Relaxed structures from a DFT study of the asymmetric 27.8° grain boundary (2 -8 7)/(-10 4 1) (Σ13) in CsCl-type IrAl

They can include metastable forms and reference structures, such as a clean host or a free molecule. Learned potentials proposed many of the starting structures, and made any amorphous part.

A form of the boundary (118 Al and 118 Ir atoms), relaxed in r2SCAN:
236
Lattice="8.9808 0 0.0068 2.9936 10.7936 -0.004 -1.0771 5.3101 33.5922" pbc="T T T"
Ir 1.497 5.397 0
Al 7.986 6.091 0.11
Ir 5.499 6.775 0.27
Al 3.004 7.463 0.428
Ir 9.489 8.162 0.541
Al 6.994 8.857 0.675
Ir 4.503 9.541 0.816
Al 10.979 10.233 0.982
Ir 8.483 10.927 1.104
Al 2.994 0.828 1.253
Ir 0.491 1.523 1.357
Al 6.968 2.217 1.545
Ir 4.473 2.902 1.663
Al 2.006 3.599 1.813
Ir 8.489 4.304 1.913
Al 5.976 4.982 2.118
Ir 3.502 5.667 2.22
Al 10.009 6.365 2.36
Ir 7.519 7.058 2.457
Al 5.008 7.713 2.641
Ir 2.512 8.42 2.74
Al 9.005 9.119 2.912
Ir 6.501 9.813 3.012
Al 4.004 10.496 3.157
Ir 10.479 11.193 3.293
Al 4.978 1.112 3.501
Ir 2.488 1.803 3.579
Al 8.976 2.507 3.67
Ir 6.455 3.163 3.824
Al 4.033 3.88 4.143
Ir 1.557 4.582 4.141
Al 7.966 5.287 4.262
Ir 5.502 5.957 4.417
Ir 9.572 7.308 4.693
Al 3.085 6.599 4.755
Al 7.013 7.962 4.835
Ir 4.499 8.729 4.898
Al 11 9.349 5.137
Ir 8.482 10.073 5.191
Al 6.006 10.795 5.411
Ir 3.463 11.517 5.407
Al 6.89 1.406 5.711
Ir 4.478 2.057 5.89
Ir 8.384 3.476 5.873
Al 1.952 2.872 6.023
Ir 3.626 4.764 6.549
Al 1.069 5.519 6.563
Ir 7.529 6.148 6.557
Ir 6.549 8.912 7.046
Ir 2.643 7.541 7.06
Al 9.033 8.248 7.076
Al 3.99 9.736 7.128
Al 6.221 3.95 7.171
Ir 10.434 10.32 7.335
Al 5.197 6.516 7.487
Al 8.817 1.778 7.597
Ir 5.345 11.832 7.637
Al 8.02 10.794 7.707
Ir 8.896 4.176 8.4
Al 4.356 2.361 8.453
Al 2.366 4.373 8.798
Ir 4.717 8.417 9.006
Ir 6.853 2.156 9.243
Al 9.404 6.486 9.155
Ir 3.017 10.785 9.295
Al 7.307 8.61 9.4
Ir 4.87 4.496 9.497
Al 5.447 10.788 9.832
Ir 2.863 6.66 9.907
Ir 9.856 8.881 9.964
Al 0.443 2.356 10.063
Al 7.328 4.588 10.194
Ir 7.897 11.072 10.331
Al 5.475 6.704 10.514
Ir 2.916 2.471 10.634
Al 3.332 8.968 10.945
Ir 0.904 4.699 11.027
Al 10.348 11.217 11.088
Al 5.42 2.635 11.283
Ir 7.916 6.916 11.261
Al 3.401 4.842 11.589
Ir 5.94 9.089 11.593
Al 1.42 7.092 11.878
Ir 3.955 11.354 11.912
Ir 7.906 2.771 12.116
Al 8.458 9.287 12.106
Ir 5.918 4.971 12.347
Al 6.462 11.481 12.448
Ir 3.94 7.181 12.679
Al 1.453 2.915 12.756
Al 8.428 5.129 13.041
Ir 1.922 9.421 12.96
Ir 8.927 11.63 13.207
Al 6.45 7.323 13.334
Ir 3.948 3.048 13.448
Al 4.449 9.549 13.625
Ir 1.953 5.264 13.75
Al 2.443 11.781 13.895
Ir 8.945 7.486 14.035
Al 6.435 3.182 14.152
Ir 6.952 9.694 14.304
Al 4.444 5.392 14.428
Ir 4.961 11.92 14.605
Al 2.453 7.614 14.716
Ir -0.042 3.336 14.869
Al 9.429 9.841 15
Ir 6.94 5.539 15.129
Al 7.447 12.052 15.26
Ir 4.955 7.757 15.426
Al 2.463 3.475 15.531
Ir 2.961 9.977 15.712
Al 0.468 5.691 15.81
Ir 9.946 12.191 15.982
Al 7.456 7.904 16.093
Ir 4.955 3.608 16.24
Al 5.466 10.12 16.375
Ir 2.966 5.824 16.52
Al 3.468 12.334 16.659
Ir 0.971 8.042 16.798
Al 7.455 3.75 16.937
Ir 7.957 10.26 17.076
Al 5.457 5.964 17.221
Ir 5.968 12.477 17.357
Al 3.467 8.18 17.503
Ir 0.977 3.893 17.614
Al 10.454 10.393 17.786
Ir 7.961 6.107 17.884
Al 8.459 12.609 18.065
Ir 5.968 8.327 18.17
Al 3.476 4.032 18.336
Ir 3.983 10.545 18.467
Al 1.494 6.243 18.596
Ir 10.965 12.748 18.727
Al 8.47 8.47 18.881
Ir 5.962 4.164 18.991
Al 6.479 10.692 19.168
Ir 3.971 6.39 19.292
Al 4.488 12.902 19.444
Ir 1.978 8.598 19.561
Al 8.48 4.304 19.701
Ir 8.97 10.82 19.846
Al 6.474 6.535 19.971
Ir 6.975 13.036 20.148
Al 4.473 8.761 20.262
Ir 1.995 4.454 20.389
Ir 9 6.664 20.636
Al 2.495 10.955 20.555
Al 9.47 13.169 20.84
Ir 6.983 8.903 20.917
Al 4.461 4.603 21.148
Ir 5.005 11.114 21.249
Al 2.465 6.797 21.49
Ir 3.017 13.313 21.48
Ir 6.968 4.73 21.684
Al 9.502 8.992 21.718
Ir 4.983 6.995 22.003
Al 7.522 11.242 22.007
Ir 3.007 9.168 22.335
Al 5.503 13.449 22.313
Al 0.575 4.868 22.508
Ir 10.019 11.385 22.569
Al 7.59 7.116 22.651
Ir 8.007 13.614 22.962
Al 5.448 9.38 23.082
Ir 3.026 5.012 23.265
Al 3.595 11.496 23.402
Al 10.479 13.728 23.533
Ir 1.067 7.203 23.632
Ir 8.06 9.425 23.69
Al 5.476 5.296 23.764
Ir 6.053 11.588 24.099
Al 3.616 7.474 24.196
Ir 7.906 5.299 24.301
Al 1.519 9.599 24.441
Ir 4.07 13.928 24.354
Ir 6.206 7.667 24.59
Al 8.557 11.711 24.798
Al 6.567 13.724 25.143
Ir 2.027 11.908 25.196
Al 2.903 5.29 25.889
Ir 5.578 4.252 25.959
Al 2.106 14.306 25.999
Al 5.726 9.568 26.109
Ir 0.489 5.765 26.261
Al 4.702 12.134 26.425
Al 6.933 6.348 26.468
Al 1.89 7.837 26.52
Ir 8.28 8.544 26.536
Ir 4.374 7.172 26.55
Ir 3.394 9.936 27.039
Al 9.854 10.565 27.033
Ir 7.297 11.32 27.047
Al 8.971 13.212 27.574
Ir 2.539 12.608 27.723
Ir 6.445 14.027 27.706
Al 4.033 14.678 27.885
Ir 7.46 4.567 28.189
Al 4.917 5.29 28.185
Ir 2.441 6.011 28.405
Al -0.078 6.735 28.46
Ir 6.424 7.355 28.698
Al 3.909 8.122 28.761
Al 7.838 9.485 28.842
Ir 1.351 8.776 28.903
Ir 5.421 10.127 29.179
Al 2.957 10.797 29.335
Ir 9.366 11.502 29.455
Al 6.89 12.204 29.453
Ir 4.468 12.921 29.772
Al 1.947 13.578 29.926
Ir 8.435 14.281 30.017
Al 5.945 14.972 30.096
Ir 0.444 4.891 30.303
Al 6.919 5.588 30.439
Ir 4.422 6.271 30.584
Al 1.918 6.965 30.684
Ir 8.411 7.664 30.856
Al 5.915 8.371 30.955
Ir 3.404 9.026 31.139
Al 0.914 9.719 31.236
Ir 7.421 10.417 31.376
Al 4.947 11.103 31.478
Ir 2.434 11.781 31.684
Al 8.917 12.485 31.783
Ir 6.45 13.182 31.933
Al 3.955 13.867 32.051
Ir 10.431 14.561 32.239
Al 7.929 15.256 32.343
Ir 2.44 5.157 32.492
Al -0.056 5.851 32.614
Ir 6.42 6.543 32.78
Al 3.929 7.227 32.921
Ir 1.433 7.923 33.055
Al 7.919 8.621 33.168
Ir 5.424 9.309 33.327
Al 2.937 9.993 33.486

A form of the boundary (114 Al and 114 Ir atoms), relaxed in r2SCAN:
228
Lattice="8.9808 0 0.0004 2.9936 10.7936 0.011 -0.2187 -0.9725 32.562" pbc="T T T"
Ir 0 0 0
Al 6.475 0.69 0.159
Ir 3.984 1.386 0.278
Al 1.497 2.088 0.414
Ir 7.973 2.773 0.536
Al 5.473 3.455 0.711
Ir 2.987 4.151 0.823
Al 9.487 4.851 0.97
Ir 6.986 5.536 1.086
Al 4.49 6.214 1.261
Ir 2.011 6.912 1.399
Al 8.5 7.609 1.541
Ir 6.006 8.298 1.644
Al 3.507 8.971 1.796
Ir 9.992 9.672 1.927
Al 7.502 10.368 2.093
Ir 2.007 0.268 2.179
Al 8.486 0.965 2.322
Ir 5.978 1.661 2.477
Al 3.49 2.363 2.692
Ir 1.003 3.055 2.732
Al 7.479 3.754 2.875
Ir 4.977 4.426 3.024
Al 2.499 5.11 3.256
Ir 8.987 5.804 3.306
Al 6.508 6.501 3.437
Ir 4.031 7.18 3.588
Al 10.488 7.847 3.822
Ir 8.019 8.559 3.882
Al 5.539 9.246 4.005
Ir 3.003 9.941 4.071
Al 9.488 10.634 4.305
Ir 4.021 0.541 4.406
Al 1.534 1.223 4.523
Ir 7.981 1.967 4.562
Al 5.442 2.676 4.964
Ir 2.981 3.336 5.027
Ir 6.966 4.716 5.183
Al 9.481 4.161 5.276
Al 4.502 5.336 5.566
Ir 2.087 6.092 5.559
Ir 6.055 7.416 5.762
Al 8.613 6.764 5.869
Al 3.482 8.097 5.937
Ir 9.99 8.868 6.108
Ir 5.018 10.176 6.219
Al 8.511 0.228 6.322
Al 7.499 9.531 6.425
Ir 6.042 0.845 6.576
Ir 0.992 2.229 6.678
Al 3.556 1.278 6.883
Al 7.576 2.932 6.855
Al 7.068 5.409 7.564
Al 5.18 7.736 8
Ir 3.153 9.401 7.982
Ir 2.923 3.312 8.082
Ir 9.778 5.383 8.083
Ir 7.799 7.744 8.283
Al 5.329 2.982 8.47
Al 7.406 1.002 8.607
Al 3.28 5.646 8.816
Al 10.337 7.812 8.767
Ir 5.833 10.008 8.876
Ir 0.865 1.303 9.173
Al 8.336 10.163 9.202
Ir 7.719 3.528 9.311
Ir 5.771 5.772 9.624
Al 3.388 1.487 9.759
Al 1.278 3.682 9.952
Ir 3.792 7.907 10.078
Al 8.345 5.912 10.159
Ir 10.834 10.087 10.3
Ir 5.835 1.573 10.549
Al 6.355 8.112 10.524
Ir 3.861 3.828 10.756
Al 4.348 10.294 10.879
Ir 1.821 6.003 11
Al 8.349 1.728 11.146
Ir 8.827 8.22 11.196
Al 6.342 3.953 11.39
Ir 3.87 -0.343 11.576
Al 4.341 6.136 11.727
Ir 1.862 1.874 11.878
Al 11.302 8.335 12.032
Ir 8.831 4.088 12.114
Al 6.347 -0.227 12.264
Ir 6.856 6.298 12.392
Al 4.353 2.023 12.54
Ir 4.87 8.506 12.722
Al 2.354 4.232 12.764
Ir 8.85 -0.067 13.01
Al 9.334 6.446 13.03
Ir 6.868 2.158 13.278
Al 7.369 8.644 13.314
Ir 4.864 4.367 13.525
Al 2.379 0.072 13.628
Ir 2.856 6.568 13.804
Al 9.354 2.302 13.915
Ir 9.842 8.782 14.071
Al 7.365 4.512 14.185
Ir 4.872 0.211 14.349
Al 5.378 6.718 14.468
Ir 2.874 2.436 14.622
Al 3.379 8.932 14.758
Ir 9.861 4.65 14.89
Al 7.365 0.362 15.043
Ir 7.873 6.862 15.171
Al 5.374 2.57 15.317
Ir 5.881 9.076 15.453
Al 3.377 4.779 15.592
Ir 0.894 0.503 15.738
Al 10.362 6.992 15.871
Ir 7.878 2.721 16.019
Al 8.366 9.215 16.148
Ir 5.879 4.927 16.281
Al 3.391 0.639 16.415
Ir 3.879 7.133 16.544
Al 1.395 2.862 16.692
Ir 10.863 9.351 16.825
Al 8.38 5.075 16.971
Ir 5.876 0.778 17.11
Al 6.383 7.284 17.246
Ir 3.884 2.992 17.392
Al 4.392 9.492 17.52
Ir 1.896 5.203 17.673
Al 8.378 0.922 17.805
Ir 8.883 7.418 17.941
Al 6.379 3.136 18.095
Ir 6.885 9.643 18.214
Al 4.392 5.342 18.378
Ir 1.915 1.072 18.492
Al 2.403 7.552 18.648
Ir 8.901 3.286 18.759
Al 9.378 9.782 18.935
Ir 6.893 5.487 19.038
Al 4.388 1.209 19.248
Ir 4.889 7.696 19.285
Al 2.423 3.408 19.533
Ir 2.907 9.92 19.553
Ir 6.887 1.347 19.841
Al 9.403 5.622 19.799
Al 7.404 7.83 20.023
Ir 4.901 3.556 20.171
Al 5.41 10.081 20.299
Ir 2.926 5.766 20.449
Al 0.456 1.519 20.531
Ir 9.896 7.979 20.685
Al 7.416 3.718 20.836
Ir 4.893 -0.597 20.976
Al 5.415 5.901 21.173
Ir 2.93 1.634 21.367
Al 3.408 8.126 21.416
Ir 9.936 3.851 21.563
Al 7.409 -0.44 21.684
Ir 7.896 6.026 21.807
Al 5.402 1.742 22.039
Ir 5.922 8.281 22.014
Ir 0.923 -0.233 22.263
Al 3.412 3.942 22.404
Ir 7.966 1.947 22.485
Al 10.479 6.171 22.61
Al 8.369 8.367 22.804
Ir 5.986 4.082 22.939
Ir 4.038 6.325 23.252
Al 3.421 -0.31 23.361
Ir 10.892 8.551 23.39
Ir 5.924 -0.154 23.687
Al 8.477 4.208 23.747
Al 1.42 2.042 23.796
Al 4.351 8.852 23.956
Al 6.428 6.872 24.093
Ir 3.959 2.109 24.28
Ir 1.979 4.471 24.48
Ir 8.834 6.542 24.481
Ir 8.604 0.453 24.581
Al 6.577 2.117 24.563
Al 4.689 4.445 24.999
Al 4.181 6.922 25.708
Al 8.201 8.576 25.68
Ir 10.766 7.625 25.885
Ir 5.716 9.008 25.987
Al 4.258 0.323 26.138
Al 3.246 9.626 26.241
Ir 6.739 -0.322 26.344
Ir 1.767 0.986 26.455
Al 8.275 1.757 26.625
Al 3.144 3.09 26.694
Ir 5.702 2.438 26.801
Ir 9.67 3.761 27.004
Al 7.255 4.518 26.997
Al 2.276 5.692 27.287
Ir 4.791 5.138 27.38
Ir 8.776 6.518 27.536
Al 6.315 7.178 27.599
Ir 3.776 7.887 28.001
Al 10.223 8.631 28.04
Ir 7.736 9.313 28.157
Al 2.269 -0.78 28.258
Ir 8.754 -0.087 28.492
Al 6.218 0.608 28.558
Ir 3.738 1.295 28.681
Al 1.269 2.007 28.741
Ir 7.727 2.674 28.975
Al 5.249 3.353 29.126
Ir 2.771 4.05 29.257
Al 9.258 4.744 29.307
Ir 6.781 5.428 29.539
Al 4.278 6.099 29.688
Ir 10.754 6.799 29.831
Al 8.267 7.491 29.871
Ir 5.779 8.193 30.086
Al 3.271 8.889 30.241
Ir 9.75 9.586 30.384
Al 4.255 -0.514 30.47
Ir 1.765 0.182 30.636
Al 8.25 0.882 30.767
Ir 5.751 1.555 30.919
Al 3.257 2.245 31.022
Ir 9.746 2.942 31.164
Al 7.267 3.64 31.302
Ir 4.771 4.318 31.477
Al 2.27 5.003 31.593
Ir 8.77 5.703 31.74
Al 6.285 6.398 31.852
Ir 3.784 7.081 32.027
Al 10.261 7.766 32.149
Ir 7.773 8.468 32.285
Al 5.282 9.164 32.404
